Relaxed structures: P4/nmm NaMgAs(001) on P-4m2 InGaSb2(001) [zincblende (100)]

2 cells of NaMgAs(001) on 2 of InGaSb2(001), with [1-10] along [110]; the film is strained by +1.8% and +1.8% in the plane and −0.8% along its normal. The learned potential PET-MAD placed the film on the substrate, for up to three pairs of terminations. DFT then relaxed up to 6 Å on each side of the interface, with the rest of the substrate held and the rest of the film rigid, and the same atoms of each slab alone.

The interface (12 As, 8 Ga, 8 In, 12 Mg, 12 Na and 16 Sb atoms), relaxed in r2SCAN+rVV10:
68
Lattice="4.4447 4.4447 0 -4.4447 4.4447 0 0 0 57.6" pbc="T T F"
Ga 2.224 2.224 6.748
Sb -2.216 4.168 6.756
Sb 2.224 4.727 6.76
In 0.003 0.003 8.542
In 0 4.449 8.545
Sb 0.005 2.225 10.276
Sb -0.005 6.671 10.277
Ga -2.222 2.222 11.744
Ga 2.222 2.222 11.744
Sb -2.222 4.445 13.231
Sb 2.222 4.445 13.231
In 0 0 14.938
In 0 4.445 14.938
Sb 0 2.222 16.646
Sb 0 6.667 16.646
Ga -2.222 2.222 18.133
Ga 2.222 2.222 18.133
Sb -2.222 4.445 19.619
Sb 2.222 4.445 19.619
In 0 0 21.327
In 0 4.445 21.327
Sb 0 2.222 23.034
Sb 0 6.667 23.034
Ga -2.222 2.222 24.521
Ga 2.222 2.222 24.521
Sb -2.22 4.444 25.993
Sb 2.224 4.444 25.992
In 0.004 4.445 27.69
In 0.002 8.881 27.689
Sb 0.239 2.217 29.455
Sb -0.236 6.663 29.467
Ga -2.218 2.231 30.346
Na 0.011 0.011 31.785
Na 0.043 4.427 31.782
As -2.211 2.252 32.929
As 2.232 2.257 33.008
Mg 0.053 2.253 34.47
Mg 2.233 4.423 34.483
Mg -2.211 4.53 34.475
Mg -0.031 6.698 34.465
As 0.012 0.031 35.979
As 0.008 4.478 35.979
Na -2.208 2.248 37.031
Na 2.237 2.248 37.031
Na 0.015 0.026 38.922
Na 0.015 4.471 38.922
As -2.208 2.248 39.976
As 2.237 2.248 39.976
Mg 0.014 2.249 41.489
Mg -2.208 4.471 41.491
Mg 2.237 4.471 41.491
Mg 0.014 6.693 41.489
As 0.014 0.026 43.004
As 0.014 4.471 43.004
Na -2.208 2.248 44.057
Na 2.237 2.248 44.057
Na 0.015 0.026 45.949
Na 0.015 4.471 45.949
As -2.217 2.252 46.972
As 2.227 2.252 46.972
Mg 0.005 2.251 48.46
Mg -2.216 4.474 48.462
Mg 2.229 4.474 48.462
Mg 0.004 6.695 48.46
As 0.006 0.03 49.985
As 0.006 4.475 49.985
Na -2.212 2.255 50.894
Na 2.233 2.255 50.894

The strained slab of P4/nmm NaMgAs(001) alone (12 As, 12 Mg and 12 Na atoms), relaxed in r2SCAN+rVV10:
36
Lattice="4.4447 4.4447 0 -4.4447 4.4447 0 0 0 32" pbc="T T F"
Na -4.42 4.466 6.595
Na 0.023 4.473 6.605
As -2.209 2.251 7.505
As 2.236 2.252 7.509
Mg 0.016 2.249 9.031
Mg -2.208 4.471 9.032
Mg 2.238 4.472 9.031
Mg 0.013 6.694 9.032
As 0.013 0.029 10.52
As 0.014 4.475 10.52
Na -2.204 2.243 11.542
Na 2.24 2.243 11.542
Na 0.018 0.021 13.434
Na 0.018 4.465 13.434
As -2.205 2.243 14.488
As 2.24 2.243 14.488
Mg 0.018 2.243 16.001
Mg -2.204 4.465 16.003
Mg 2.24 4.465 16.003
Mg 0.018 6.688 16.001
As 0.018 0.021 17.516
As 0.018 4.466 17.516
Na -2.204 2.243 18.569
Na 2.24 2.243 18.569
Na 0.018 0.021 20.461
Na 0.018 4.465 20.461
As -2.214 2.247 21.484
As 2.23 2.247 21.484
Mg 0.008 2.245 22.972
Mg -2.213 4.469 22.974
Mg 2.232 4.469 22.974
Mg 0.008 6.69 22.972
As 0.01 0.025 24.497
As 0.01 4.47 24.497
Na -2.208 2.249 25.405
Na 2.236 2.249 25.405

The interface (12 As, 8 Ga, 8 In, 12 Mg, 12 Na and 16 Sb atoms), relaxed in r2SCAN+rVV10:
68
Lattice="4.4447 4.4447 0 -4.4447 4.4447 0 0 0 57.6" pbc="T T F"
In -0.002 0.01 6.803
Sb -0.004 2.684 6.954
Sb -0.002 6.226 6.953
Ga -2.228 2.229 8.499
Ga 2.219 2.226 8.498
Sb 2.245 4.449 10.026
Sb -2.244 4.451 10.026
In 0 0 11.724
In 0 4.445 11.724
Sb 0 2.222 13.431
Sb 0 6.667 13.431
Ga -2.222 2.222 14.918
Ga 2.222 2.222 14.918
Sb -2.222 4.445 16.405
Sb 2.222 4.445 16.405
In 0 0 18.112
In 0 4.445 18.112
Sb 0 2.222 19.82
Sb 0 6.667 19.82
Ga -2.222 2.222 21.306
Ga 2.222 2.222 21.306
Sb -2.222 4.445 22.793
Sb 2.222 4.445 22.793
In 0 0 24.5
In 0 4.445 24.5
Sb -0.001 2.231 26.189
Sb -0.002 6.654 26.201
Ga -2.215 2.246 27.673
Ga 2.212 2.245 27.674
Sb -2.599 4.451 29.217
Sb 2.597 4.452 29.215
In -0.001 4.581 30.159
Na -2.216 2.402 31.7
Na 2.228 2.405 31.697
As -0.003 0.453 32.933
As -0.002 4.887 32.91
Mg -0.003 2.617 34.427
Mg -2.267 4.878 34.416
Mg 2.261 4.878 34.417
Mg -0.003 7.157 34.411
As -2.232 2.664 35.923
As 2.225 2.664 35.923
Na 0 0.437 36.975
Na 0 4.882 36.975
Na -2.222 2.66 38.867
Na 2.222 2.66 38.867
As -0.001 0.437 39.921
As -0.001 4.882 39.921
Mg 0 2.66 41.435
Mg -2.223 4.882 41.433
Mg 2.222 4.882 41.433
Mg 0 7.104 41.435
As -2.223 2.66 42.949
As 2.222 2.66 42.949
Na 0 0.437 44.002
Na 0 4.882 44.002
Na -2.222 2.66 45.894
Na 2.222 2.66 45.894
As -0.01 0.442 46.916
As -0.01 4.886 46.916
Mg -0.008 2.663 48.407
Mg -2.233 4.884 48.405
Mg 2.212 4.884 48.405
Mg -0.008 7.107 48.407
As -2.231 2.664 49.93
As 2.214 2.664 49.93
Na -0.004 0.444 50.838
Na -0.004 4.888 50.838
